Relaxed structures from a DFT study of these cases:
- an O vacancy with added 2 F near the interface of amorphous SiO2 on amorphous InGaZnO4 (model 2)
- an O vacancy near the interface of amorphous SiO2 on amorphous InGaZnO4 (model 2)

They can include metastable forms and reference structures, such as a clean host or a free molecule. Learned potentials proposed many of the starting structures, and made any amorphous part.

A periodic cell (F2Ga20In20O149Si35Zn20), relaxed in r2SCAN:
246
Lattice="11 0 0 0 11 0 0 0 26.7144" pbc="T T T"
O 3.486 9.022 0.131
Zn 9.033 1.119 0.25
O 7 1.48 0.184
In 8.661 5.937 0.272
O 7.283 4.029 0.536
Zn 10.791 3.368 0.699
O 6.819 6.867 0.685
Zn 5.877 0.194 0.959
O 6.666 9.429 0.957
O 9.708 10.467 0.992
Ga 2.512 10.478 1.079
Zn 2.645 7.536 1.232
O 9.686 7.739 1.28
O 3.98 6.245 1.68
O 4.205 0.034 1.768
Zn 2.4 2.484 1.762
O 1.398 9.139 1.796
O 9.53 2.333 1.857
O 1.063 4.005 2.067
O 1.608 0.802 2.154
O 9.154 5.295 2.237
In 8.43 9.219 2.263
Zn 10.561 0.657 2.467
Zn 10.698 6.615 2.492
In 7.904 3.431 2.584
In 5.759 6.614 2.554
O 3.604 3.317 2.932
O 1.508 6.817 2.96
In 2.853 5.212 3.173
O 6.619 1.988 3.367
O 7.469 7.612 3.449
Ga 4.568 10.256 3.435
Ga 1.646 8.588 3.632
O 8.946 10.777 3.553
O 6.761 5.042 3.656
O 3.539 8.751 3.698
In 0.048 3.576 3.822
O 6.369 10.179 3.752
Ga 8.488 5.949 3.933
Zn 4.839 2.38 4.036
Zn 1.921 0.801 4.274
O 0.172 1.606 4.274
Ga 7.372 0.655 4.433
O 4.445 6.239 4.401
O 3.864 0.613 4.478
O 9.151 4.054 4.474
O 10.047 6.77 4.496
O 0.922 9.993 4.622
O 1.543 4.622 5.084
Zn 6.88 8.667 5.11
Zn 10.086 0.073 5.169
Ga 5.719 5.13 5.34
Ga 3.726 7.692 5.443
O 4.561 3.627 5.6
O 1.804 7.762 5.553
O 8.633 1.323 5.664
O 5.03 8.993 5.96
Ga 2.761 3.599 6.138
O 6.669 6.718 6.11
O 8.299 9.553 6.104
O 6.17 0.955 6.229
In 0.259 6.314 6.152
O 2.372 1.777 6.294
O 7.031 4.213 6.421
In 4.298 0.062 6.504
In 9.034 3.222 6.454
Ga 1.096 9.455 6.466
O 10.989 10.944 6.94
O 3.997 6.641 7.021
O 9.554 5.291 7.156
Zn 7.845 0.367 7.293
Zn 6.14 2.673 7.27
Ga 7.734 5.778 7.331
O 2.693 9.875 7.263
Ga 0.894 1.458 7.421
O 10.896 2.998 7.441
O 10.87 8.299 7.448
Zn 5.577 7.736 7.481
Ga 9.049 8.822 7.577
O 2.803 4.097 7.898
O 8.03 2.252 8.147
O 1.077 6.081 8.196
Ga 2.979 5.936 8.356
O 8.196 7.39 8.359
O 4.426 0.612 8.581
Zn 0.017 4.484 8.7
O 8.369 10.111 8.784
Zn 3.335 2.484 8.861
O 5.397 3.057 9.006
O 5.418 8.726 9.044
O 1.666 1.406 9.097
O 7.182 5.235 9.075
Ga 0.66 7.805 9.232
In 3.546 9.709 9.17
O 2.574 7.748 9.546
Ga 8.592 2.689 9.824
O 4.153 5.741 9.815
Ga 8.709 6.161 9.816
Ga 5.644 4.638 9.921
O 0.484 9.559 10.039
Zn 9.822 10.569 10.021
O 9.955 1.499 10.173
O 9.482 4.372 10.163
O 10.329 7.047 10.239
In 7.032 8.942 10.291
In 5.269 1.339 10.427
Ga 0.688 1.987 10.517
O 3.674 2.629 10.844
O 1.036 3.812 10.819
O 7.343 2.149 11.11
Ga 3.684 7.082 11.124
O 3.487 10.589 11.055
O 7.877 7.118 11.176
O 6.087 10.617 11.303
O 8.721 9.736 11.525
Ga 2.736 3.916 11.65
In 1.562 10.116 11.73
O 5.894 4.737 11.753
Zn 10.576 4.677 11.912
O 5.292 7.862 11.856
O 0.907 1.103 12.1
O 2.967 5.688 12.232
In 9.655 7.945 12.242
O 2.697 8.267 12.28
In 7.616 0.39 12.444
Zn 6.92 3.391 12.674
In 6.68 6.416 12.764
In 4.39 9.641 12.752
O 10.773 6.301 12.86
Zn 1.456 7.054 13.179
O 0.295 9.069 13.292
O 2.596 3.42 13.424
O 6.163 1.843 13.481
O 8.079 4.744 13.524
O 10.341 3.469 13.607
O 8.154 7.592 13.823
O 2.437 10.497 13.792
O 8.972 0.735 13.85
In 0.955 2.106 13.888
O 5.606 10.477 14.178
In 3.458 5.09 14.255
O 5.272 6.235 14.401
Si 1.13 9.864 14.473
Si 9.174 4.107 14.569
Si 5.605 0.991 14.752
O 0.164 0.082 14.988
O 2.169 6.512 15.099
Si 9.522 10.995 15.142
O 4.15 1.523 15.249
Si 8.155 8.121 15.35
O 8.967 9.504 15.337
O 8.293 3.042 15.425
O 4.018 8.26 15.596
O 1.641 2.48 15.734
O 9.851 5.027 15.746
Si 5.289 7.257 15.695
O 1.421 8.925 15.748
O 6.589 8.171 15.79
O 6.599 1.149 16.037
Si 3.166 2.426 16.139
O 3.892 3.994 16.132
Si 2.518 7.79 16.057
O 9.192 0.804 16.493
Si 7.98 1.867 16.483
O 8.839 7.239 16.498
O 5.077 6.245 16.945
Si 9.394 5.847 17.071
Si 4.634 4.767 17.415
O 2.562 7.586 17.644
O 3.174 2.011 17.688
O 5.902 3.926 17.872
O 8.247 5.07 17.911
O 7.95 2.43 17.994
O 10.558 6.207 18.138
O 0.773 0.8 18.381
Si 7.392 3.843 18.51
O 3.579 4.857 18.609
Si 2.016 1.809 18.794
Si 2.579 7.956 19.221
O 9.87 9.815 19.207
O 1.354 3.2 19.282
Si 10.862 0.085 19.531
O 3.011 9.479 19.535
Si 10.838 6.589 19.697
O 1.122 7.56 19.78
O 2.886 1.119 19.978
O 3.645 7.048 20.011
O 7.363 3.858 20.122
Si 3.746 5.451 20.118
O 9.939 1.186 20.3
O 9.66 7.474 20.4
O 0.073 5.189 20.496
Si 9.258 9.042 20.545
O 0.948 10.537 20.618
Si 2.546 10.654 20.564
Si 1.198 4.023 20.673
O 5.203 5.168 20.674
O 7.659 9.116 20.872
O 2.602 4.77 21.014
Si 6.46 4.439 21.333
O 7.733 0.617 21.747
Si 9.362 0.648 21.728
O 0.914 2.942 21.829
O 9.774 10.03 21.779
O 3.144 10.595 22.04
O 7.275 5.559 22.146
Si 7.196 10.104 22.112
O 5.602 9.957 22.199
O 5.898 3.27 22.287
O 9.969 1.542 22.912
Si 4.405 10.652 23.026
Si 0.349 2.351 23.222
O 8.621 7.58 23.24
Si 8.211 6.039 23.347
O 4.936 1.116 23.467
O 9.462 5.056 23.46
O 7.777 9.888 23.621
Si 5.343 2.661 23.661
O 1.329 1.31 24.023
O 3.98 3.383 24.216
O 0.214 3.526 24.273
O 0.934 5.878 24.326
Si 8.787 8.814 24.323
O 3.95 9.887 24.363
Si 10.584 4.997 24.649
F 7.351 5.828 24.706
O 6.503 2.915 24.785
O 3.132 7.348 24.765
O 10.221 9.344 24.779
F 9.825 6.691 25.313
Si 2.03 6.33 25.4
Si 3.952 8.621 25.357
O 5.502 8.175 25.479
Si 1.213 1.252 25.647
O 8.049 8.398 25.725
Si 3.48 3.521 25.751
O 2.795 4.965 25.966
O 10.056 4.587 26.174
O 1.569 10.779 26.205
O 10.804 1.74 26.261
O 2.391 2.354 26.259
Si 6.408 2.959 26.413
Si 6.687 8.249 26.539
O 1.279 7.117 26.605
O 4.788 3.176 26.697
In 10.934 8.967 26.693

A periodic cell (F2Ga20In20O149Si35Zn20), relaxed in r2SCAN:
246
Lattice="11 0 0 0 11 0 0 0 26.7144" pbc="T T T"
O 3.474 9.035 0.114
Zn 9.045 1.118 0.229
O 6.995 1.479 0.182
In 8.684 5.925 0.291
O 7.305 4.025 0.529
Zn 10.807 3.376 0.685
O 6.864 6.879 0.689
Zn 5.864 0.197 0.944
O 6.583 9.403 1.027
O 9.695 10.473 0.989
Ga 2.497 10.479 1.073
Zn 2.653 7.551 1.235
O 9.679 7.771 1.352
O 3.998 6.261 1.672
O 4.193 0.047 1.763
O 9.542 2.341 1.83
Zn 2.413 2.482 1.762
O 1.403 9.137 1.804
O 1.602 0.81 2.145
O 1.08 4.004 2.053
O 9.186 5.286 2.239
In 8.409 9.242 2.28
Zn 10.56 0.661 2.459
Zn 10.711 6.648 2.523
In 7.921 3.427 2.587
In 5.776 6.631 2.552
O 3.624 3.325 2.918
O 1.528 6.819 2.972
In 2.876 5.218 3.166
O 6.632 1.994 3.373
Ga 4.581 10.264 3.423
O 7.475 7.613 3.466
O 6.776 5.045 3.649
Ga 1.665 8.598 3.633
O 8.955 10.796 3.559
O 3.557 8.758 3.702
In 0.066 3.59 3.813
O 6.38 10.187 3.767
Ga 8.5 5.949 3.933
Zn 4.849 2.386 4.033
Zn 1.931 0.807 4.269
O 0.184 1.619 4.27
Ga 7.38 0.664 4.448
O 4.463 6.244 4.398
O 3.875 0.619 4.473
O 9.166 4.052 4.471
O 10.056 6.766 4.51
O 0.939 10.002 4.626
O 1.56 4.625 5.083
Zn 6.888 8.67 5.122
Zn 10.106 0.086 5.168
Ga 5.737 5.133 5.337
Ga 3.742 7.695 5.443
O 4.575 3.633 5.595
O 1.819 7.769 5.557
O 8.65 1.328 5.673
O 5.042 8.995 5.971
Ga 2.777 3.602 6.139
O 6.682 6.716 6.118
O 8.311 9.556 6.112
O 6.187 0.957 6.231
In 0.28 6.316 6.157
O 2.39 1.78 6.294
O 7.049 4.214 6.419
In 4.312 0.066 6.499
In 9.058 3.227 6.455
Ga 1.112 9.46 6.468
O 0.004 10.949 6.943
O 4.011 6.639 7.019
O 9.573 5.291 7.16
Zn 7.867 0.368 7.298
Zn 6.164 2.674 7.272
Ga 7.752 5.777 7.334
O 2.708 9.884 7.267
Ga 0.915 1.459 7.425
O 10.917 2.999 7.447
Zn 5.588 7.733 7.488
O 10.889 8.302 7.453
Ga 9.067 8.822 7.58
O 2.821 4.097 7.901
O 8.053 2.254 8.149
O 1.098 6.082 8.199
Ga 3.001 5.935 8.358
O 8.217 7.39 8.364
O 4.449 0.613 8.58
Zn 0.043 4.483 8.704
O 8.392 10.111 8.79
Zn 3.358 2.484 8.863
O 5.418 3.057 9.006
O 1.69 1.406 9.1
O 7.208 5.23 9.079
O 5.438 8.723 9.051
Ga 0.684 7.808 9.235
In 3.568 9.711 9.169
O 2.598 7.747 9.547
Ga 8.619 2.691 9.824
O 4.18 5.742 9.815
Ga 8.736 6.161 9.818
Ga 5.668 4.636 9.924
O 0.514 9.561 10.044
Zn 9.851 10.567 10.02
O 9.979 1.499 10.18
O 9.509 4.373 10.166
O 10.354 7.05 10.242
In 7.058 8.939 10.293
In 5.294 1.335 10.425
Ga 0.714 1.986 10.521
O 3.702 2.629 10.847
O 1.063 3.811 10.821
O 7.369 2.15 11.107
Ga 3.714 7.083 11.124
O 3.517 10.591 11.056
O 7.905 7.116 11.18
O 6.119 10.617 11.305
O 8.752 9.733 11.526
Ga 2.763 3.916 11.652
In 1.592 10.117 11.736
O 5.917 4.737 11.757
Zn 10.605 4.676 11.914
O 5.322 7.861 11.857
O 0.937 1.103 12.104
O 2.997 5.689 12.232
In 9.685 7.943 12.244
O 2.73 8.268 12.281
In 7.656 0.393 12.437
Zn 6.946 3.389 12.672
In 4.425 9.642 12.749
In 6.709 6.415 12.767
O 10.804 6.3 12.861
Zn 1.487 7.056 13.18
O 0.328 9.065 13.3
O 2.622 3.423 13.427
O 6.21 1.833 13.481
O 8.106 4.739 13.524
O 10.368 3.464 13.607
O 8.185 7.588 13.828
O 2.469 10.495 13.796
O 9.007 0.734 13.852
In 0.985 2.106 13.893
O 5.641 10.468 14.183
In 3.489 5.092 14.255
O 5.302 6.237 14.405
Si 1.163 9.861 14.48
Si 9.201 4.103 14.569
Si 5.645 0.984 14.75
O 0.196 0.08 14.994
O 2.201 6.512 15.1
Si 9.554 10.994 15.145
O 4.187 1.523 15.225
O 8.997 9.505 15.339
O 8.321 3.041 15.431
Si 8.19 8.119 15.354
O 4.052 8.256 15.614
O 1.68 2.478 15.737
O 9.882 5.024 15.741
Si 5.323 7.254 15.703
O 6.626 8.165 15.8
O 1.456 8.925 15.757
O 6.629 1.148 16.044
Si 3.21 2.42 16.127
O 3.936 3.987 16.129
Si 2.549 7.786 16.064
O 9.223 0.803 16.497
Si 8.011 1.866 16.49
O 8.883 7.24 16.501
O 5.116 6.237 16.95
Si 9.43 5.843 17.067
Si 4.674 4.758 17.414
O 3.231 1.982 17.671
O 2.586 7.569 17.651
O 5.939 3.921 17.885
O 8.28 5.072 17.908
O 7.986 2.431 18.002
O 10.6 6.188 18.133
O 0.83 0.757 18.345
Si 7.431 3.846 18.518
O 3.616 4.843 18.606
Si 2.063 1.776 18.763
O 1.395 3.172 19.236
Si 2.608 7.933 19.229
O 9.919 9.77 19.168
Si 10.905 0.048 19.488
O 3.045 9.454 19.544
Si 10.873 6.558 19.695
O 1.154 7.532 19.792
O 2.923 1.097 19.961
O 3.673 7.026 20.019
O 7.413 3.878 20.133
Si 3.781 5.429 20.117
O 9.973 1.159 20.233
O 9.688 7.441 20.394
O 0.11 5.147 20.482
Si 9.285 9.013 20.506
Si 1.24 3.98 20.634
O 0.977 10.523 20.599
Si 2.576 10.639 20.56
O 5.237 5.157 20.681
O 7.683 9.093 20.822
O 2.635 4.731 21
Si 6.497 4.439 21.345
O 7.753 0.611 21.644
Si 9.379 0.626 21.655
O 9.794 10.013 21.729
O 0.968 2.869 21.769
Si 7.211 10.106 22.041
O 3.155 10.594 22.044
O 5.615 9.966 22.131
O 7.289 5.556 22.188
O 5.935 3.254 22.281
O 9.989 1.512 22.846
Si 4.439 10.642 23.005
Si 0.391 2.275 23.152
O 8.594 7.607 23.293
Si 8.204 6.066 23.397
O 4.968 1.104 23.459
O 9.469 5.104 23.508
O 7.79 9.934 23.551
Si 5.368 2.651 23.653
O 1.345 1.258 23.998
O 3.999 3.373 24.197
O 0.261 3.479 24.177
O 0.894 5.899 24.341
Si 8.764 8.88 24.334
O 4.016 9.86 24.343
Si 10.639 4.899 24.603
O 3.094 7.36 24.75
O 6.521 2.915 24.782
F 7.351 5.841 24.753
O 10.202 9.417 24.77
Si 2.014 6.336 25.407
Si 3.948 8.608 25.352
F 9.742 6.896 25.494
O 5.472 8.097 25.518
Si 1.217 1.242 25.627
Si 3.488 3.518 25.729
O 7.975 8.612 25.739
O 2.786 4.96 25.932
O 10.109 4.611 26.126
O 10.807 1.763 26.218
O 2.397 2.35 26.225
O 1.561 10.779 26.202
Si 6.416 2.962 26.41
O 1.277 7.11 26.625
Si 6.663 8.265 26.564
O 4.794 3.191 26.683
In 10.876 8.926 26.678

A periodic cell (F2Ga20In20O149Si35Zn20), relaxed in r2SCAN:
246
Lattice="11 0 0 0 11 0 0 0 26.7144" pbc="T T T"
In 10.965 8.974 0.038
O 6.956 1.453 0.104
O 3.487 8.999 0.125
Zn 8.991 1.111 0.22
In 8.469 5.866 0.151
O 7.26 3.97 0.452
Zn 10.698 3.454 0.631
O 6.674 6.865 0.715
O 6.783 9.464 0.848
Zn 5.863 0.163 0.918
O 9.708 10.477 0.968
Ga 2.513 10.468 1.091
Zn 2.64 7.525 1.248
O 9.664 7.718 1.247
Zn 2.32 2.497 1.745
O 3.934 6.202 1.689
O 9.49 2.348 1.778
O 1.404 9.128 1.81
O 4.211 10.997 1.761
O 0.986 4.021 2.032
O 9.063 5.28 2.132
O 1.595 0.787 2.155
In 8.445 9.196 2.249
Zn 10.537 0.679 2.439
Zn 10.677 6.543 2.389
In 7.859 3.417 2.542
In 5.698 6.619 2.587
O 3.51 3.287 2.962
O 1.464 6.799 2.952
In 2.813 5.203 3.19
O 6.585 1.974 3.341
O 7.447 7.604 3.438
Ga 4.553 10.235 3.442
O 8.929 10.777 3.525
O 6.725 5.03 3.638
Ga 1.617 8.56 3.642
O 3.521 8.727 3.692
O 6.357 10.16 3.733
In 0.031 3.579 3.818
Ga 8.464 5.934 3.867
Zn 4.803 2.367 4.016
O 0.141 1.602 4.24
Zn 1.898 0.795 4.265
Ga 7.35 0.645 4.412
O 9.114 4.035 4.417
O 4.417 6.226 4.412
O 10.039 6.714 4.434
O 3.844 0.595 4.473
O 0.9 9.982 4.619
O 1.522 4.613 5.08
Zn 6.872 8.655 5.105
Zn 10.067 0.061 5.15
Ga 5.706 5.113 5.335
Ga 3.707 7.688 5.45
O 1.782 7.751 5.543
O 8.613 1.314 5.64
O 4.545 3.614 5.588
O 5.018 8.988 5.951
Ga 2.746 3.588 6.133
In 0.231 6.311 6.128
O 6.643 6.706 6.11
O 8.297 9.541 6.09
O 6.157 0.943 6.218
O 2.344 1.769 6.276
In 9.012 3.216 6.422
O 7.017 4.2 6.413
In 4.283 0.055 6.501
Ga 1.075 9.456 6.465
O 10.969 10.946 6.93
O 3.973 6.645 7.025
O 9.536 5.282 7.122
Zn 7.838 0.359 7.28
Zn 6.132 2.658 7.268
Ga 7.719 5.771 7.323
O 2.679 9.861 7.257
Ga 0.873 1.459 7.418
O 10.875 2.999 7.413
O 10.854 8.292 7.436
Zn 5.561 7.728 7.481
Ga 9.033 8.814 7.575
O 2.797 4.091 7.892
O 8.026 2.242 8.133
O 1.056 6.07 8.18
Ga 2.962 5.93 8.359
O 8.187 7.377 8.352
O 4.408 0.606 8.576
Zn 10.983 4.482 8.676
O 8.354 10.104 8.776
Zn 3.325 2.482 8.863
O 5.395 3.046 9.004
O 5.406 8.72 9.043
O 1.65 1.416 9.091
O 7.18 5.222 9.068
Ga 0.649 7.795 9.224
In 3.53 9.698 9.168
O 2.562 7.728 9.539
Ga 8.584 2.673 9.816
O 4.156 5.735 9.809
Ga 8.702 6.152 9.817
Ga 5.644 4.628 9.923
O 0.479 9.555 10.026
Zn 9.808 10.555 10.018
O 9.951 1.487 10.162
O 9.478 4.359 10.158
O 10.317 7.046 10.232
In 7.014 8.929 10.302
In 5.265 1.33 10.421
Ga 0.679 1.981 10.525
O 3.673 2.624 10.84
O 1.028 3.8 10.843
O 7.344 2.133 11.111
Ga 3.693 7.071 11.123
O 3.475 10.577 11.052
O 7.877 7.106 11.182
O 6.074 10.61 11.301
O 8.708 9.723 11.519
Ga 2.731 3.902 11.658
In 1.549 10.11 11.727
O 5.917 4.729 11.751
Zn 10.564 4.648 11.936
O 5.298 7.856 11.859
O 0.897 1.098 12.11
O 2.983 5.674 12.232
In 9.658 7.938 12.246
O 2.694 8.255 12.27
In 7.597 0.37 12.461
Zn 6.94 3.382 12.678
In 6.7 6.403 12.777
In 4.376 9.631 12.759
O 10.776 6.288 12.85
Zn 1.468 7.02 13.161
O 0.288 9.074 13.281
O 2.612 3.405 13.43
O 6.185 1.845 13.5
O 10.341 3.442 13.643
O 8.086 4.715 13.569
O 8.187 7.567 13.844
O 2.43 10.494 13.79
O 8.935 0.634 13.898
In 0.973 2.091 13.91
O 5.599 10.485 14.167
In 3.489 5.072 14.255
O 5.301 6.217 14.398
Si 1.125 9.854 14.471
Si 9.177 4.073 14.621
Si 5.612 0.991 14.764
O 0.165 0.069 15.01
O 2.182 6.49 15.069
Si 9.524 10.934 15.192
O 4.16 1.54 15.251
Si 8.173 8.07 15.384
O 9.057 9.413 15.423
O 8.306 2.999 15.475
O 4.029 8.25 15.527
O 1.667 2.504 15.747
Si 5.31 7.264 15.674
O 1.428 8.899 15.729
O 9.853 4.984 15.806
O 6.592 8.207 15.752
Si 2.539 7.773 16.015
O 6.592 1.123 16.061
Si 3.194 2.452 16.15
O 3.93 4.016 16.152
O 9.177 0.75 16.533
Si 7.974 1.825 16.532
O 8.723 7.122 16.555
O 5.118 6.268 16.938
Si 9.401 5.789 17.149
Si 4.696 4.789 17.43
O 2.636 7.559 17.595
O 3.208 2.047 17.699
O 5.974 3.956 17.868
O 7.93 2.36 18.054
O 8.362 4.965 18.082
O 10.599 6.241 18.141
O 0.752 0.952 18.399
Si 7.408 3.777 18.616
O 3.676 4.882 18.655
Si 2.051 1.886 18.81
Si 2.676 7.973 19.159
O 9.816 9.999 19.201
O 1.449 3.292 19.316
O 3.051 9.523 19.41
Si 10.859 0.211 19.543
Si 10.92 6.646 19.69
O 1.248 7.556 19.744
O 2.906 1.151 19.975
O 3.773 7.116 19.966
Si 3.845 5.52 20.148
O 7.262 3.712 20.223
O 9.827 7.655 20.325
O 9.973 1.286 20.402
O 0.175 5.263 20.516
Si 9.322 9.155 20.54
O 0.975 10.557 20.54
Si 2.577 10.656 20.48
Si 1.294 4.107 20.707
O 5.283 5.241 20.757
O 7.732 9.158 20.929
O 2.688 4.865 21.055
F 8.701 5.775 21.38
Si 6.327 4.239 21.451
Si 9.42 0.694 21.82
O 9.858 10.092 21.808
O 1.025 2.995 21.859
O 3.201 10.511 21.935
O 7.799 0.608 21.965
O 5.533 2.99 22.125
Si 7.267 10.065 22.223
O 5.672 9.939 22.318
O 6.962 4.993 22.723
O 10.067 1.601 22.984
Si 8.389 5.751 22.969
Si 4.365 10.557 23.03
Si 0.504 2.319 23.225
O 8.728 7.31 23.29
O 9.628 4.811 23.432
O 4.776 0.999 23.622
Si 5.171 2.557 23.627
O 7.867 9.675 23.688
O 1.396 1.21 24.037
O 3.843 3.33 24.206
O 0.869 5.998 24.32
Si 8.835 8.537 24.331
O 3.786 9.736 24.28
O 0.534 3.467 24.354
Si 10.746 4.85 24.556
O 6.38 2.858 24.691
O 3.201 7.223 24.848
O 10.287 8.986 24.807
F 7.784 5.624 24.881
Si 1.999 6.312 25.436
O 5.546 8.28 25.426
Si 3.953 8.568 25.358
Si 1.19 1.223 25.663
O 8.109 8.066 25.744
Si 3.41 3.481 25.753
O 2.659 4.891 25.982
O 10.197 4.882 26.101
O 10.768 1.776 26.212
O 1.497 10.747 26.248
O 2.372 2.286 26.305
Si 6.353 2.926 26.319
Si 6.699 8.214 26.519
O 1.261 7.113 26.63
O 4.749 3.182 26.666

A periodic cell (F2Ga20In20O149Si35Zn20, charge +4), relaxed in r2SCAN:
246
Lattice="11 0 0 0 11 0 0 0 26.7144" pbc="T T T"
Zn 9.029 1.166 0.197
O 7.002 1.512 0.204
In 8.629 5.902 0.244
O 3.471 9.031 0.158
O 7.283 4.049 0.539
Zn 10.795 3.428 0.64
O 6.87 6.923 0.72
Zn 5.837 0.224 0.895
O 6.539 9.43 1.073
Ga 2.509 10.494 1.076
O 9.688 10.551 1.077
Zn 2.64 7.595 1.278
O 9.668 7.877 1.446
Zn 2.384 2.492 1.68
O 3.964 6.274 1.673
O 4.189 0.079 1.78
O 9.56 2.391 1.848
O 1.415 9.165 1.845
O 1.079 4.018 2.025
O 1.607 0.814 2.215
O 9.193 5.329 2.215
In 8.339 9.261 2.327
Zn 10.536 0.698 2.484
In 5.761 6.637 2.542
Zn 10.7 6.692 2.52
In 7.896 3.446 2.569
O 1.532 6.863 2.944
O 3.534 3.278 2.954
In 2.843 5.21 3.148
O 6.623 2.027 3.417
Ga 4.602 10.269 3.42
O 7.451 7.623 3.496
O 6.769 5.058 3.632
O 9.001 10.838 3.583
Ga 1.66 8.632 3.678
O 3.561 8.772 3.712
In 0.03 3.605 3.76
O 6.412 10.202 3.797
Ga 8.497 5.967 3.912
Zn 4.817 2.379 4.021
O 0.131 1.599 4.211
Zn 1.935 0.867 4.336
O 4.444 6.227 4.385
O 3.89 0.601 4.514
Ga 7.332 0.708 4.507
O 9.146 4.052 4.452
O 10.061 6.769 4.5
O 0.903 10.035 4.667
O 1.534 4.653 5.037
Zn 6.906 8.651 5.16
Zn 10.07 10.99 5.216
Ga 5.735 5.135 5.318
Ga 3.743 7.682 5.43
O 1.814 7.79 5.546
O 4.572 3.62 5.598
O 8.682 1.302 5.712
O 5.058 8.978 5.97
Ga 2.753 3.641 6.093
O 6.658 6.725 6.127
O 8.392 9.554 6.08
O 6.229 0.955 6.24
O 2.266 1.835 6.17
In 0.258 6.324 6.169
In 9.044 3.272 6.448
O 7.041 4.222 6.402
Ga 1.123 9.463 6.5
In 4.382 10.995 6.517
O 10.994 10.978 6.94
O 3.987 6.638 7.011
O 9.549 5.316 7.14
Zn 6.127 2.707 7.246
Ga 7.739 5.797 7.335
O 2.713 9.918 7.277
Zn 7.893 0.395 7.363
Ga 0.88 1.514 7.405
O 10.868 3.03 7.467
Zn 5.558 7.711 7.515
O 10.899 8.321 7.471
Ga 9.073 8.822 7.609
O 2.801 4.088 7.869
O 7.973 2.287 8.149
O 1.082 6.08 8.2
Ga 2.977 5.943 8.359
O 8.208 7.396 8.377
O 4.447 0.654 8.575
Zn 3.391 2.506 8.845
Zn 0.051 4.487 8.764
O 8.383 10.124 8.781
O 1.723 1.469 9.049
O 5.357 3.094 8.976
O 5.428 8.786 9.016
O 7.18 5.234 9.067
In 3.541 9.729 9.196
Ga 0.683 7.826 9.26
O 2.586 7.761 9.542
Ga 8.59 2.689 9.841
O 4.144 5.742 9.816
Ga 8.706 6.155 9.841
Ga 5.652 4.672 9.943
O 0.493 9.587 10.047
O 9.989 1.511 10.075
Zn 9.806 10.577 10.068
O 9.474 4.373 10.178
O 10.332 7.066 10.247
In 6.99 8.911 10.35
In 5.282 1.322 10.475
Ga 0.71 1.998 10.489
O 3.709 2.685 10.81
O 1.046 3.831 10.769
O 7.327 2.13 11.09
Ga 3.706 7.086 11.14
O 3.497 10.622 11.067
O 7.888 7.111 11.196
O 6.08 10.602 11.322
O 8.705 9.744 11.529
Ga 2.73 3.963 11.637
O 5.912 4.74 11.755
O 5.32 7.879 11.837
In 1.567 10.133 11.751
Zn 10.551 4.611 11.939
O 0.914 1.124 12.068
O 2.977 5.71 12.251
In 9.645 7.982 12.276
O 2.724 8.287 12.269
In 7.56 0.355 12.536
Zn 6.953 3.393 12.677
O 10.856 6.323 12.71
In 6.703 6.404 12.804
In 4.396 9.645 12.8
Zn 1.495 7.092 13.226
O 0.332 9.035 13.31
O 2.619 3.406 13.387
O 6.155 1.872 13.473
O 8.132 4.74 13.479
O 10.384 3.494 13.617
O 9.016 0.78 13.814
O 8.209 7.563 13.838
O 2.445 10.505 13.782
In 0.97 2.089 13.89
O 5.687 10.511 14.149
In 3.465 5.073 14.293
O 5.273 6.238 14.391
Si 1.147 9.87 14.496
Si 9.196 4.125 14.58
Si 5.627 1.023 14.768
O 0.18 0.105 14.96
Si 9.53 0.032 15.126
O 2.175 6.538 15.08
O 4.152 1.507 15.229
O 8.961 9.543 15.267
O 8.318 3.063 15.425
Si 8.184 8.14 15.36
O 4.034 8.265 15.581
O 1.688 2.554 15.701
O 9.858 5.091 15.715
Si 5.305 7.259 15.696
O 6.61 8.171 15.756
O 1.445 8.944 15.767
O 6.619 1.198 16.041
Si 3.207 2.428 16.147
O 3.941 3.984 16.14
Si 2.539 7.803 16.078
O 9.206 0.827 16.481
Si 8.004 1.904 16.509
O 8.893 7.303 16.519
O 5.096 6.246 16.937
Si 9.416 5.885 17.075
Si 4.671 4.771 17.438
O 3.181 1.962 17.672
O 2.585 7.583 17.655
O 5.934 3.934 17.904
O 8.251 5.108 17.881
O 7.996 2.47 18.013
O 10.586 6.196 18.142
O 0.797 0.757 18.352
Si 7.429 3.884 18.535
O 3.604 4.857 18.616
Si 2.025 1.777 18.784
O 1.368 3.182 19.234
Si 2.584 7.943 19.243
O 9.88 9.777 19.18
Si 10.866 0.055 19.491
O 3.007 9.467 19.565
Si 10.853 6.564 19.707
O 1.124 7.551 19.79
O 2.883 1.103 19.984
O 3.645 7.037 20.033
O 7.425 3.94 20.149
Si 3.765 5.442 20.132
O 9.936 1.169 20.236
O 9.662 7.441 20.413
O 0.096 5.157 20.497
Si 9.255 9.009 20.511
Si 1.226 3.99 20.633
O 0.931 10.534 20.618
Si 2.539 10.643 20.585
O 5.225 5.186 20.695
O 7.657 9.095 20.852
O 2.624 4.728 21.009
Si 6.486 4.476 21.356
O 7.72 0.628 21.648
Si 9.347 0.647 21.657
O 9.762 10.021 21.746
O 0.958 2.866 21.766
Si 7.162 10.13 22.033
O 3.105 10.602 22.079
O 7.257 5.591 22.241
O 5.572 9.979 22.153
O 5.933 3.278 22.288
O 9.975 1.509 22.859
Si 4.398 10.665 23.023
Si 0.387 2.258 23.134
Si 8.211 6.098 23.406
O 8.611 7.642 23.369
O 4.937 1.125 23.477
O 9.493 5.157 23.497
Si 5.348 2.67 23.644
O 7.746 9.973 23.555
O 1.331 1.243 24.01
O 3.983 3.396 24.213
O 0.273 3.458 24.182
O 0.881 5.92 24.376
Si 8.716 8.948 24.355
O 3.995 9.892 24.388
Si 10.658 4.879 24.565
O 6.498 2.935 24.79
F 7.427 5.864 24.821
O 3.078 7.371 24.79
O 10.142 9.543 24.826
Si 2.004 6.342 25.439
Si 3.937 8.62 25.363
Si 1.201 1.244 25.627
O 5.457 8.107 25.55
Si 3.477 3.533 25.735
F 9.782 7.056 25.663
O 7.947 8.709 25.779
O 2.76 4.962 25.976
O 10.079 4.644 26.084
O 10.798 1.775 26.245
O 1.537 10.791 26.246
O 2.383 2.353 26.256
Si 6.394 2.983 26.406
Si 6.644 8.305 26.588
O 4.775 3.198 26.711
O 1.278 7.129 26.669
In 10.844 8.876 26.669
